Relaxed structures: Fm-3m Pt(110) on C2/m ZnV2O6(001)

6 cells of Pt(110) on 4 of ZnV2O6(001), with [1-1-1] along [010]; the film is strained by +2.6% and −4.5% in the plane and +2.1% along its normal. The learned potential PET-MAD placed the film on the substrate, for up to three pairs of terminations. DFT then relaxed up to 6 Å on each side of the interface, with the rest of the substrate held and the rest of the film rigid, and the same atoms of each slab alone.

The strained slab of Fm-3m Pt(110) alone (Pt54), relaxed in r2SCAN+rVV10:
54
Lattice="-6.9909 0 0 0 -9.2096 0 0 0 25.6" pbc="T T F"
Pt -4.955 -8.056 7.253
Pt -2.626 -6.521 7.253
Pt -0.299 -4.985 7.253
Pt -4.961 -3.451 7.253
Pt -2.628 -1.916 7.253
Pt -0.296 -0.381 7.253
Pt -2.633 -8.823 8.496
Pt -0.302 -7.289 8.495
Pt -4.965 -5.754 8.496
Pt -2.636 -4.218 8.496
Pt -0.305 -2.684 8.497
Pt -4.964 -1.149 8.496
Pt -4.976 -8.056 9.991
Pt -2.646 -6.521 9.991
Pt -0.316 -4.986 9.991
Pt -4.976 -3.451 9.991
Pt -2.645 -1.916 9.991
Pt -0.315 -0.381 9.991
Pt -2.65 -8.823 11.38
Pt -0.32 -7.288 11.38
Pt -4.981 -5.753 11.38
Pt -2.65 -4.218 11.38
Pt -0.319 -2.683 11.38
Pt -4.979 -1.148 11.38
Pt -4.979 -8.055 12.806
Pt -2.649 -6.52 12.806
Pt -0.319 -4.985 12.806
Pt -4.979 -3.45 12.806
Pt -2.649 -1.915 12.806
Pt -0.319 -0.38 12.806
Pt -2.649 -8.823 14.2
Pt -0.319 -7.288 14.2
Pt -4.979 -5.753 14.2
Pt -2.649 -4.218 14.2
Pt -0.319 -2.683 14.2
Pt -4.979 -1.148 14.2
Pt -4.976 -8.056 15.628
Pt -2.646 -6.521 15.628
Pt -0.316 -4.986 15.628
Pt -4.976 -3.451 15.628
Pt -2.646 -1.916 15.628
Pt -0.316 -0.381 15.628
Pt -2.644 -8.824 17.112
Pt -0.313 -7.289 17.112
Pt -4.974 -5.754 17.112
Pt -2.644 -4.22 17.112
Pt -0.313 -2.685 17.112
Pt -4.974 -1.15 17.112
Pt -4.975 -8.058 18.368
Pt -2.644 -6.523 18.368
Pt -0.314 -4.988 18.368
Pt -4.975 -3.453 18.368
Pt -2.644 -1.918 18.368
Pt -0.314 -0.383 18.368
